Relaxed point defects in Ti3Sn2O10 (Cmm2)

Each is one defect in a periodic cell, named by the atoms that it adds and removes. Nearby atoms may have rearranged, and its site needn't be the most stable one. Unless it was free, the lattice is the bulk crystal's, which may come from another functional.

S in place of one Sn atom (O80SSn15Ti24, charge +2), loosely relaxed in r2SCAN:
120
Lattice="6.5914 -6.5968 0 -6.5914 -6.5968 0 0 0 -15.2957" pbc="T T T"
Ti 0.021 -6.635 -15.293
O 1.98 -6.606 -15.291
O -1.949 -6.609 -15.224
Ti -0.009 -0.077 -15.109
Ti -0.004 -9.899 -13.892
O -3.291 -8.622 -13.893
O 3.286 -8.618 -13.9
O 0.012 -7.932 -13.879
Ti -3.331 -6.614 -13.854
Ti 3.305 -6.612 -13.876
O 0.007 -5.33 -13.869
O -3.284 -4.592 -13.873
O 3.298 -4.602 -13.876
Ti -0.005 -3.41 -13.884
O 0 -11.954 -13.838
O 0.006 -1.31 -13.836
O -1.315 -9.914 -12.463
O 1.317 -9.92 -12.461
O 1.98 -6.618 -12.453
O -4.621 -6.61 -12.418
O -1.969 -6.618 -12.439
O 4.616 -6.615 -12.425
Ti -3.296 -3.311 -12.354
O -1.315 -3.302 -12.449
O 1.315 -3.302 -12.448
Ti 3.287 -3.309 -12.354
Ti -0.009 -6.643 -12.338
Ti -0.014 -13.168 -12.243
Sn 0 -9.891 -10.881
O -3.295 -8.662 -10.857
O 3.291 -8.661 -10.856
O 0.002 -7.834 -10.852
Sn -3.283 -6.6 -10.866
Sn 3.277 -6.601 -10.857
O 0.002 -5.363 -10.875
O -3.288 -4.538 -10.863
O 3.285 -4.54 -10.866
Sn -0.002 -3.306 -10.868
O -0.01 -11.948 -10.845
O -0.009 -1.252 -10.822
O -1.347 -9.899 -9.33
O 1.335 -9.896 -9.326
O -4.651 -6.58 -9.335
O -1.96 -6.578 -9.308
O 1.956 -6.578 -9.296
O 4.634 -6.58 -9.309
Ti -0.001 -6.524 -9.308
Ti -3.295 -3.305 -9.294
O -1.338 -3.311 -9.31
O 1.327 -3.314 -9.309
Ti 3.283 -3.294 -9.296
Ti -0.012 -0.07 -9.246
O 0.006 -11.931 -7.768
Sn -0.014 -9.877 -7.779
O 3.322 -8.652 -7.797
O -3.336 -8.643 -7.812
O -0.007 -7.823 -7.833
Sn -3.345 -6.589 -7.774
O -0.007 -5.337 -7.771
O -3.312 -4.535 -7.768
O 3.292 -4.527 -7.76
O 0.004 -1.221 -7.793
Sn 3.325 -6.588 -7.734
Sn -0.009 -3.267 -7.734
Ti 0.125 -6.688 -6.331
Ti 0.009 -12.992 -6.208
Ti -3.283 -9.876 -6.245
O -1.354 -9.781 -6.234
O 1.324 -9.761 -6.236
Ti 3.245 -9.837 -6.245
O -1.987 -6.603 -6.226
O 1.964 -6.608 -6.218
O 4.66 -6.645 -6.162
O -4.641 -6.649 -6.148
O -1.307 -3.208 -6.133
O 1.28 -3.202 -6.128
O 0.02 -11.669 -5.037
Ti -3.169 -6.599 -4.85
Ti -0.015 -9.854 -4.762
O -3.303 -8.557 -4.761
O 3.283 -8.591 -4.789
O -0.046 -7.882 -4.822
O -0.047 -5.327 -4.802
O -3.332 -4.641 -4.79
O 3.296 -4.599 -4.832
Ti -0.02 -3.535 -4.749
Ti 3.406 -6.59 -4.648
O 0.009 -0.826 -4.086
O 1.255 -3.32 -3.257
O -1.262 -9.892 -3.24
O 1.257 -9.873 -3.248
Sn -0.02 -6.66 -3.188
O -2.075 -6.597 -3.24
O 1.965 -6.595 -3.228
O 4.431 -6.584 -3.221
Sn -3.293 -3.308 -3.195
O -1.251 -3.287 -3.237
Sn 3.295 -3.318 -3.195
O -4.643 -6.691 -3.058
S -6.116 -6.862 -2.839
O 0.012 -12.221 -2.191
Sn 0.007 -9.882 -1.66
O 0.208 -1.243 -1.715
O 3.257 -8.655 -1.552
O -3.265 -8.635 -1.557
Sn 3.244 -6.607 -1.611
O -0.05 -5.401 -1.562
O -3.264 -4.59 -1.577
O 3.245 -4.563 -1.56
Sn 0.015 -3.407 -1.635
O -0.044 -7.877 -1.538
Sn -3.171 -6.611 -1.523
O -1.28 -10.046 -0.085
O 1.289 -10.036 -0.084
O 4.66 -6.614 -0.064
O -1.286 -3.247 -0.062
O -4.627 -6.582 -0.034
Ti -3.292 -3.309 -0.013
O 1.3 -3.287 -0.044
Ti 3.289 -3.326 -0.012

S in place of one Sn atom (O80SSn15Ti24), loosely relaxed in r2SCAN:
120
Lattice="6.5914 -6.5968 0 -6.5914 -6.5968 0 0 0 -15.2957" pbc="T T T"
O -1.317 -9.899 -15.29
O 0.004 -11.905 -13.865
Ti 0.026 -9.83 -13.875
O 3.299 -8.601 -13.885
O 0.002 -7.883 -13.87
Ti -3.293 -6.579 -13.884
Ti 3.293 -6.617 -13.884
O 0.001 -5.307 -13.854
O -3.291 -4.59 -13.88
Ti 0.004 -3.305 -13.89
O 0.002 -1.272 -13.862
O -3.288 -8.614 -13.842
O 3.3 -4.575 -13.837
O -1.315 -3.28 -12.471
Ti -0.004 -13.138 -12.434
Ti -3.292 -9.894 -12.37
O -1.306 -9.895 -12.393
O 1.328 -9.896 -12.44
O -4.615 -6.597 -12.418
O -1.974 -6.61 -12.439
O 1.971 -6.603 -12.431
O 4.614 -6.588 -12.435
O 1.326 -3.279 -12.406
Ti 3.295 -9.894 -12.338
Ti -0.005 -6.582 -12.321
O 3.332 -8.647 -10.888
Sn -3.286 -6.6 -10.858
Sn 3.291 -6.593 -10.866
O -0.002 -5.352 -10.87
O -3.221 -4.548 -10.896
Sn -0.048 -3.312 -10.88
O -0.006 -1.239 -10.852
O -0.044 -11.949 -10.848
Sn 0.011 -9.888 -10.839
O -3.237 -8.664 -10.79
O -0.046 -7.845 -10.828
O 3.317 -4.532 -10.81
O 1.44 -9.946 -9.472
Ti -0.029 -0.068 -9.413
Ti 3.21 -9.902 -9.311
O -4.666 -6.557 -9.319
O -1.975 -6.581 -9.293
O 1.947 -6.614 -9.325
O 4.62 -6.614 -9.305
O -1.344 -3.268 -9.325
O 1.303 -3.267 -9.317
Ti 3.176 -3.309 -9.28
Ti -0.014 -6.619 -9.243
O -1.267 -10.028 -9.064
O -0.172 -11.821 -7.789
S -0.341 -10.269 -7.755
O -3.334 -8.655 -7.796
O 3.282 -8.66 -7.768
O -0.016 -7.76 -7.794
Sn -3.333 -6.594 -7.757
Sn 3.263 -6.609 -7.756
O 0.009 -5.316 -7.775
O 3.201 -4.555 -7.794
O -3.296 -4.537 -7.763
Sn -0.066 -3.272 -7.762
O 0.011 -1.178 -7.785
O -1.249 -10.025 -6.505
Ti 3.263 -9.891 -6.284
Ti -0.009 -6.681 -6.323
O -4.638 -6.571 -6.178
O -1.987 -6.59 -6.207
O 1.96 -6.613 -6.167
O 4.6 -6.611 -6.204
O -1.317 -3.272 -6.164
O 1.284 -3.27 -6.2
Ti 3.151 -3.306 -6.249
Ti -0.02 -0.094 -6.16
O 1.425 -9.918 -5.975
O -3.225 -8.599 -4.857
O -0.045 -11.874 -4.811
Ti 0.097 -9.899 -4.775
O 3.351 -8.558 -4.764
O -0.055 -7.936 -4.811
O -0.014 -5.273 -4.769
O -3.215 -4.633 -4.761
O 3.326 -4.6 -4.84
O -0.018 -1.305 -4.781
Ti 3.303 -6.631 -4.741
Ti -3.263 -6.549 -4.745
Ti -0.066 -3.412 -4.706
O 1.284 -3.282 -3.252
Sn -0.003 -13.163 -3.185
Sn -3.268 -9.889 -3.208
O -1.252 -9.905 -3.227
O 1.262 -9.901 -3.226
Sn 3.297 -9.889 -3.189
O -4.561 -6.609 -3.25
O -2.039 -6.624 -3.224
Sn -0.004 -6.629 -3.201
O 2.029 -6.595 -3.245
O 4.556 -6.57 -3.221
O -1.25 -3.291 -3.205
Sn -0.019 -9.892 -1.601
O -3.295 -8.635 -1.555
O 3.291 -8.629 -1.559
O 0.01 -7.857 -1.551
Sn -3.31 -6.6 -1.604
Sn 3.283 -6.59 -1.605
O 0.006 -5.34 -1.57
O -3.297 -4.561 -1.563
O 3.286 -4.554 -1.557
Sn 0.046 -3.299 -1.603
O 0.006 -1.257 -1.562
O 0.017 -11.927 -1.548
Ti -3.277 -9.896 -0.002
O 1.312 -9.895 -0.008
O -4.613 -6.608 -0.005
O -1.982 -6.597 -0.01
Ti -0.005 -6.581 -0.001
O 1.979 -6.578 -0.003
O 4.61 -6.586 -0.012
Ti -3.287 -3.299 0.001
O -1.296 -3.295 -0.019
O 1.329 -3.294 0
Ti -0.004 -0.011 -0.022

S in place of one Sn atom (O80SSn15Ti24, charge +1, atomic moments summing to 0.8 μB), loosely relaxed in r2SCAN:
120
Lattice="6.5914 -6.5968 0 -6.5914 -6.5968 0 0 0 -15.2957" pbc="T T T"
O -1.318 -9.894 -15.288
O 1.328 -3.295 -15.288
O -0.001 -11.907 -13.867
Ti 0.012 -9.813 -13.879
O 3.292 -8.605 -13.871
O -0.002 -7.882 -13.86
Ti -3.294 -6.585 -13.879
Ti 3.29 -6.615 -13.88
O -0.003 -5.31 -13.852
O -3.297 -4.585 -13.869
Ti 0.003 -3.3 -13.888
O -0.002 -1.273 -13.862
O -3.284 -8.617 -13.837
O 3.304 -4.573 -13.835
O -1.334 -3.286 -12.457
Ti -0.005 -13.129 -12.449
Ti -3.285 -9.895 -12.373
O -1.299 -9.898 -12.376
O 1.33 -9.898 -12.441
Ti 3.294 -9.895 -12.351
O -4.619 -6.6 -12.42
O -1.976 -6.6 -12.43
O 1.97 -6.597 -12.426
O 4.612 -6.596 -12.426
O 1.321 -3.287 -12.405
Ti -0.005 -6.585 -12.324
Sn -3.291 -6.597 -10.863
Sn 3.29 -6.592 -10.863
O -0.006 -5.362 -10.857
O -3.293 -4.537 -10.856
Sn -0.055 -3.328 -10.889
O -0.007 -1.257 -10.86
O -0.026 -11.948 -10.842
Sn 0.056 -9.89 -10.846
O -3.251 -8.664 -10.782
O 3.275 -8.655 -10.848
O -0.032 -7.854 -10.821
O 3.318 -4.527 -10.795
Ti -0.012 -0.101 -9.445
O 1.337 -9.947 -9.307
Ti 3.213 -9.898 -9.295
O -4.663 -6.576 -9.311
O -1.977 -6.584 -9.298
O 1.953 -6.598 -9.315
O 4.638 -6.593 -9.301
O -1.363 -3.274 -9.328
O 1.275 -3.27 -9.306
Ti 3.13 -3.3 -9.292
Ti -0.011 -6.62 -9.244
O -1.234 -10.01 -9.041
O -0.084 -11.765 -7.798
S -0.355 -10.29 -7.804
O -3.335 -8.656 -7.798
O 3.298 -8.657 -7.775
O -0.005 -7.786 -7.797
Sn 3.273 -6.605 -7.753
O -0.001 -5.322 -7.776
O -3.285 -4.535 -7.771
O 3.227 -4.544 -7.795
O -0.001 -1.171 -7.784
Sn -3.319 -6.593 -7.749
Sn -0.097 -3.278 -7.748
O -1.186 -9.994 -6.577
Ti 3.248 -9.889 -6.276
Ti -0.003 -6.697 -6.333
Ti 3.126 -3.295 -6.262
O -4.638 -6.578 -6.186
O -1.982 -6.593 -6.2
O 1.968 -6.602 -6.173
O 4.618 -6.591 -6.207
O 1.276 -3.272 -6.209
O 1.383 -9.924 -6.099
O -1.324 -3.275 -6.148
Ti -0.005 -0.124 -6.146
O -3.228 -8.597 -4.863
O 3.342 -4.592 -4.855
O -0.028 -11.864 -4.816
Ti 0.148 -9.905 -4.763
O 3.32 -8.562 -4.777
O -0.031 -7.945 -4.819
O -0.008 -5.287 -4.772
O -3.25 -4.621 -4.771
O -0.008 -1.311 -4.773
Ti -3.264 -6.557 -4.748
Ti 3.303 -6.614 -4.746
Ti -0.056 -3.434 -4.702
O -1.24 -9.902 -3.25
O 1.289 -3.292 -3.251
Sn -0.001 -13.155 -3.179
Sn -3.257 -9.888 -3.213
O 1.275 -9.9 -3.237
O -4.559 -6.609 -3.25
O -2.037 -6.616 -3.233
Sn -0.002 -6.634 -3.198
O 2.035 -6.583 -3.248
O 4.557 -6.577 -3.23
Sn -3.276 -3.289 -3.186
O -1.243 -3.294 -3.208
Sn -0.028 -9.889 -1.604
O -3.291 -8.636 -1.559
O 3.29 -8.627 -1.559
O 0.011 -7.86 -1.554
Sn -3.306 -6.599 -1.605
Sn 3.287 -6.589 -1.603
O 0.006 -5.342 -1.565
O -3.298 -4.56 -1.561
O 3.296 -4.552 -1.56
Sn 0.047 -3.3 -1.599
O 0.007 -1.258 -1.563
O 0.014 -11.919 -1.547
Ti -3.281 -9.896 -0.009
O 1.306 -9.892 -0.009
O -4.612 -6.607 -0.003
O -1.982 -6.597 -0.008
Ti -0.006 -6.569 -0.006
O 1.978 -6.581 -0.001
O 4.61 -6.59 -0.008
Ti -3.294 -3.301 -0.006
O -1.299 -3.295 -0.016
Ti -0.005 -0.011 -0.031

S in place of one Sn atom (O80SSn15Ti24, charge +2), loosely relaxed in HSE06:
120
Lattice="6.5914 -6.5968 0 -6.5914 -6.5968 0 0 0 -15.2957" pbc="T T T"
O -1.308 -9.891 -15.284
O 1.297 -9.892 -15.284
O -1.315 -3.293 -15.294
O 1.305 -3.294 -15.293
O -0.005 -11.918 -13.859
O -0.005 -7.875 -13.86
Ti -3.302 -6.601 -13.88
Ti 3.282 -6.595 -13.882
O -0.005 -5.319 -13.854
Ti -0.005 -3.29 -13.891
O -0.005 -1.26 -13.863
Ti -0.002 -9.793 -13.835
O -3.277 -8.622 -13.845
O 3.267 -8.623 -13.845
O -3.321 -4.563 -13.842
O 3.31 -4.564 -13.842
Ti -0.009 -13.119 -12.444
Ti -3.271 -9.892 -12.362
O -1.298 -9.892 -12.354
O 1.286 -9.892 -12.352
Ti 3.264 -9.892 -12.364
O -4.613 -6.604 -12.421
O -1.984 -6.59 -12.425
O 1.975 -6.59 -12.426
O 4.603 -6.604 -12.42
O -1.338 -3.283 -12.426
O 1.33 -3.283 -12.428
Ti -0.008 -6.581 -12.317
Sn -3.297 -6.597 -10.853
Sn 3.287 -6.597 -10.852
O -0.005 -5.356 -10.869
Sn -0.002 -3.321 -10.9
O -0.004 -11.946 -10.821
O -3.227 -8.672 -10.779
O 3.216 -8.672 -10.779
O -0.005 -7.85 -10.8
O -3.356 -4.521 -10.789
O 3.344 -4.521 -10.79
O -0.005 -1.248 -10.84
Sn -0.01 -9.89 -10.729
Ti -0.005 -0.084 -9.431
O -4.65 -6.602 -9.304
O -1.969 -6.579 -9.304
O 1.959 -6.579 -9.305
O 4.64 -6.601 -9.304
Ti -3.22 -3.306 -9.283
O -1.332 -3.272 -9.322
O 1.324 -3.273 -9.319
Ti 3.218 -3.307 -9.281
Ti -0.005 -6.607 -9.249
O -1.132 -9.992 -8.941
O 1.112 -9.985 -8.933
O -0.005 -11.823 -7.783
O -3.325 -8.662 -7.784
O 3.315 -8.662 -7.786
O -0.005 -7.732 -7.795
Sn -3.304 -6.602 -7.756
Sn 3.293 -6.603 -7.757
O -0.006 -5.297 -7.779
O -3.242 -4.541 -7.787
O 3.231 -4.542 -7.783
O -0.006 -1.19 -7.776
S -0.001 -10.308 -7.734
Sn -0.006 -3.264 -7.749
O -1.092 -9.987 -6.618
O 1.094 -9.995 -6.611
Ti -0.006 -6.668 -6.354
Ti -3.201 -3.308 -6.295
Ti 3.177 -3.306 -6.295
O -4.621 -6.606 -6.19
O -1.983 -6.579 -6.185
O 1.971 -6.579 -6.185
O 4.61 -6.606 -6.191
O -1.323 -3.278 -6.185
O 1.309 -3.277 -6.185
Ti -0.005 -0.118 -6.168
O -3.22 -8.603 -4.85
O 3.208 -8.604 -4.851
O -0.007 -11.852 -4.83
Ti -0.007 -9.906 -4.772
O -0.006 -7.958 -4.847
Ti -3.29 -6.597 -4.76
Ti 3.279 -6.596 -4.761
O -0.007 -5.268 -4.762
O -3.358 -4.591 -4.842
O 3.348 -4.591 -4.842
O -0.006 -1.301 -4.792
Ti -0.013 -3.438 -4.67
O -1.243 -9.901 -3.301
O 1.23 -9.901 -3.3
O -4.559 -6.609 -3.253
O -2.044 -6.588 -3.256
O 2.033 -6.587 -3.256
O 4.549 -6.61 -3.253
Sn -0.005 -13.161 -3.19
Sn -3.287 -9.89 -3.214
Sn 3.272 -9.889 -3.214
Sn -0.005 -6.644 -3.21
O -1.273 -3.29 -3.235
O 1.259 -3.29 -3.237
O -0.006 -11.914 -1.567
Sn -0.007 -9.89 -1.603
O -3.279 -8.637 -1.574
O 3.267 -8.637 -1.574
O -0.006 -7.868 -1.572
Sn -3.302 -6.593 -1.615
Sn 3.291 -6.594 -1.616
O -0.006 -5.345 -1.571
O 3.307 -4.55 -1.574
O -3.319 -4.55 -1.574
Sn -0.004 -3.298 -1.594
O -0.006 -1.253 -1.565
Ti -3.272 -9.896 -0.005
Ti 3.265 -9.897 -0.004
O -4.608 -6.6 -0.006
O -1.993 -6.583 -0.005
Ti -0.01 -6.551 0
O 1.982 -6.583 -0.005
O 4.598 -6.601 -0.006
Ti -0.009 -0.013 -0.024

S in place of one Sn atom (O80SSn15Ti24, charge +1, atomic moments summing to 0.8 μB), relaxed in HSE06:
120
Lattice="6.5914 -6.5968 0 -6.5914 -6.5968 0 0 0 -15.2957" pbc="T T T"
O -1.314 -9.893 -15.283
Ti -3.291 -3.302 -15.293
O 1.323 -3.294 -15.287
O 0 -11.917 -13.868
Ti 0.013 -9.786 -13.889
O 3.297 -8.611 -13.877
O -0.001 -7.874 -13.868
Ti -3.293 -6.581 -13.884
Ti 3.291 -6.623 -13.884
O 0 -5.316 -13.855
O -3.292 -4.577 -13.875
Ti 0.01 -3.301 -13.892
O 0.001 -1.263 -13.863
O -3.283 -8.624 -13.837
O 3.305 -4.563 -13.835
Ti -0.003 -13.114 -12.464
O 1.332 -9.895 -12.456
O -1.327 -3.287 -12.463
Ti -3.281 -9.896 -12.374
O -1.29 -9.895 -12.375
O -4.609 -6.596 -12.425
O -1.979 -6.601 -12.432
O 1.976 -6.599 -12.431
O 4.607 -6.591 -12.429
O 1.313 -3.289 -12.408
Ti -0.005 -6.583 -12.318
Ti -3.292 -3.297 -12.344
Sn 0.075 -9.891 -10.862
O 3.28 -8.657 -10.859
Sn -3.291 -6.6 -10.861
Sn 3.291 -6.588 -10.863
O -0.004 -5.369 -10.867
O -3.288 -4.533 -10.865
Sn -0.06 -3.337 -10.893
O -0.004 -1.257 -10.856
O -0.021 -11.953 -10.843
O -3.263 -8.669 -10.784
O -0.026 -7.85 -10.825
O 3.308 -4.52 -10.796
Ti -0.01 -0.114 -9.461
O 1.349 -9.935 -9.331
Ti 3.19 -9.897 -9.298
O -4.66 -6.574 -9.312
O -1.976 -6.59 -9.299
O 1.957 -6.602 -9.314
O 4.636 -6.594 -9.307
O -1.362 -3.273 -9.339
O 1.263 -3.275 -9.306
Ti 3.097 -3.298 -9.293
Ti -0.008 -6.624 -9.239
O -1.231 -10.001 -9.045
O -0.1 -11.755 -7.813
S -0.395 -10.301 -7.818
O -3.347 -8.662 -7.799
O 3.302 -8.662 -7.77
O 0.002 -7.774 -7.795
Sn -3.318 -6.596 -7.754
Sn 3.284 -6.6 -7.756
O -0.005 -5.328 -7.781
O -3.288 -4.528 -7.77
O 3.232 -4.537 -7.797
Sn -0.123 -3.273 -7.757
O -0.004 -1.166 -7.78
O -1.178 -9.983 -6.593
Ti 3.247 -9.889 -6.276
Ti 0.002 -6.702 -6.337
Ti 3.079 -3.293 -6.254
O -4.629 -6.571 -6.186
O -1.984 -6.597 -6.2
O 1.974 -6.609 -6.176
O 4.614 -6.591 -6.202
O 1.256 -3.278 -6.216
O -1.32 -3.281 -6.144
Ti -0.001 -0.136 -6.128
O 1.41 -9.919 -6.04
O -3.246 -8.603 -4.863
O 3.327 -4.587 -4.855
O -0.026 -11.868 -4.813
O 3.335 -8.563 -4.765
O -0.03 -7.942 -4.819
O -0.007 -5.29 -4.761
O -3.235 -4.624 -4.76
O -0.005 -1.304 -4.771
Ti 0.163 -9.909 -4.749
Ti 3.303 -6.629 -4.744
Ti -3.26 -6.544 -4.745
Ti -0.07 -3.463 -4.689
Sn 0.002 -13.149 -3.171
Sn -3.262 -9.89 -3.213
O -1.244 -9.9 -3.235
O 1.271 -9.9 -3.232
O -4.557 -6.603 -3.245
O -2.037 -6.621 -3.232
Sn 0.002 -6.647 -3.194
O 2.039 -6.589 -3.247
O 4.56 -6.573 -3.228
Sn -3.276 -3.29 -3.177
O -1.241 -3.298 -3.204
O 1.281 -3.294 -3.249
Sn -0.032 -9.888 -1.601
O -3.293 -8.639 -1.556
O 3.295 -8.63 -1.556
Sn -3.304 -6.601 -1.607
Sn 3.291 -6.589 -1.607
O 0.008 -5.345 -1.566
O -3.294 -4.558 -1.558
O 3.295 -4.55 -1.556
Sn 0.051 -3.299 -1.6
O 0.007 -1.255 -1.561
O 0.014 -11.92 -1.541
O 0.013 -7.859 -1.549
Ti -3.278 -9.897 -0.004
O 1.3 -9.89 -0.006
O -4.604 -6.607 -0.001
O -1.985 -6.595 -0.006
Ti -0.004 -6.554 -0.005
O 1.987 -6.579 0
O 4.607 -6.589 -0.006
O -1.287 -3.295 -0.012
Ti -0.004 -0.02 -0.03

S in place of one Sn atom (O80SSn15Ti24), loosely relaxed in HSE06:
120
Lattice="6.5914 -6.5968 0 -6.5914 -6.5968 0 0 0 -15.2957" pbc="T T T"
Ti -3.276 -9.895 -15.294
O -1.313 -9.896 -15.285
Ti -3.289 -3.299 -15.291
O 1.322 -3.293 -15.294
O 0.003 -11.916 -13.865
Ti 0.027 -9.81 -13.878
O 3.3 -8.608 -13.89
O 0 -7.875 -13.874
Ti -3.29 -6.574 -13.885
Ti 3.293 -6.624 -13.887
O 0.001 -5.315 -13.859
O -3.289 -4.581 -13.886
Ti 0.004 -3.307 -13.893
O 0.002 -1.26 -13.865
O -3.286 -8.623 -13.844
O 3.301 -4.565 -13.839
O -1.308 -3.281 -12.475
Ti -0.003 -13.128 -12.44
Ti -3.292 -9.894 -12.369
O -1.3 -9.892 -12.389
O 1.32 -9.893 -12.448
O -4.611 -6.595 -12.426
O -1.978 -6.611 -12.441
O 1.974 -6.603 -12.438
O 4.609 -6.584 -12.44
O 1.32 -3.28 -12.413
Ti -0.007 -6.579 -12.314
Ti -3.294 -3.298 -12.33
O 3.338 -8.649 -10.901
Sn -3.291 -6.604 -10.861
Sn 3.287 -6.591 -10.87
O 0 -5.359 -10.878
O -3.223 -4.546 -10.907
Sn -0.045 -3.316 -10.887
O -0.035 -11.95 -10.845
Sn 0.017 -9.887 -10.838
O -3.25 -8.668 -10.792
O -0.041 -7.843 -10.826
O 3.31 -4.527 -10.812
O -0.003 -1.235 -10.847
O 1.462 -9.933 -9.498
Ti -0.027 -0.077 -9.423
Ti 3.206 -9.9 -9.312
O -4.66 -6.555 -9.316
O -1.979 -6.582 -9.298
O 1.953 -6.617 -9.324
O 4.617 -6.618 -9.314
O -1.331 -3.269 -9.335
O 1.298 -3.27 -9.317
Ti 3.158 -3.309 -9.277
Ti -0.012 -6.616 -9.232
O -1.263 -10.039 -9.051
O -0.201 -11.822 -7.794
S -0.359 -10.287 -7.763
O -3.338 -8.662 -7.798
O 3.289 -8.663 -7.761
O -0.017 -7.743 -7.792
Sn -3.328 -6.598 -7.754
Sn 3.271 -6.607 -7.757
O 0.003 -5.312 -7.779
O 3.198 -4.552 -7.798
O -3.296 -4.532 -7.759
Sn -0.078 -3.264 -7.76
O 0.006 -1.173 -7.783
O -1.249 -10.035 -6.532
Ti 3.267 -9.893 -6.29
Ti -0.005 -6.683 -6.331
O -4.633 -6.567 -6.182
O -1.99 -6.591 -6.201
O 1.966 -6.615 -6.171
O 4.594 -6.611 -6.195
O -1.31 -3.277 -6.155
O 1.279 -3.277 -6.203
Ti 3.135 -3.309 -6.243
Ti -0.017 -0.096 -6.151
O 1.439 -9.916 -5.945
O -3.241 -8.604 -4.855
O -0.037 -11.875 -4.806
Ti 0.117 -9.898 -4.77
O 3.352 -8.563 -4.756
O -0.046 -7.927 -4.812
O -0.009 -5.277 -4.76
O -3.215 -4.632 -4.754
O 3.315 -4.598 -4.836
O -0.013 -1.294 -4.785
Ti 3.299 -6.644 -4.742
Ti -3.265 -6.54 -4.747
Ti -0.065 -3.433 -4.702
Sn -0.002 -13.158 -3.178
Sn -3.267 -9.889 -3.209
O -1.253 -9.9 -3.22
O 1.258 -9.897 -3.224
O -4.559 -6.605 -3.245
O -2.04 -6.623 -3.226
Sn -0.004 -6.636 -3.194
O 2.032 -6.598 -3.24
O 4.555 -6.574 -3.222
Sn -3.292 -3.295 -3.181
O -1.246 -3.293 -3.206
O 1.279 -3.284 -3.246
Sn -0.028 -9.891 -1.603
O -3.297 -8.637 -1.553
O 3.295 -8.631 -1.557
Sn -3.307 -6.601 -1.609
Sn 3.287 -6.588 -1.608
O 0.004 -5.342 -1.568
O -3.295 -4.56 -1.56
O 3.288 -4.551 -1.555
Sn 0.046 -3.299 -1.604
O 0.004 -1.255 -1.561
O 0.013 -11.927 -1.543
O 0.007 -7.856 -1.545
O 1.302 -9.892 -0.006
O -4.605 -6.606 -0.003
O -1.987 -6.598 -0.007
Ti -0.004 -6.574 0
O 1.986 -6.581 -0.003
O 4.605 -6.587 -0.009
O -1.289 -3.294 -0.015
Ti -0.003 -0.014 -0.022
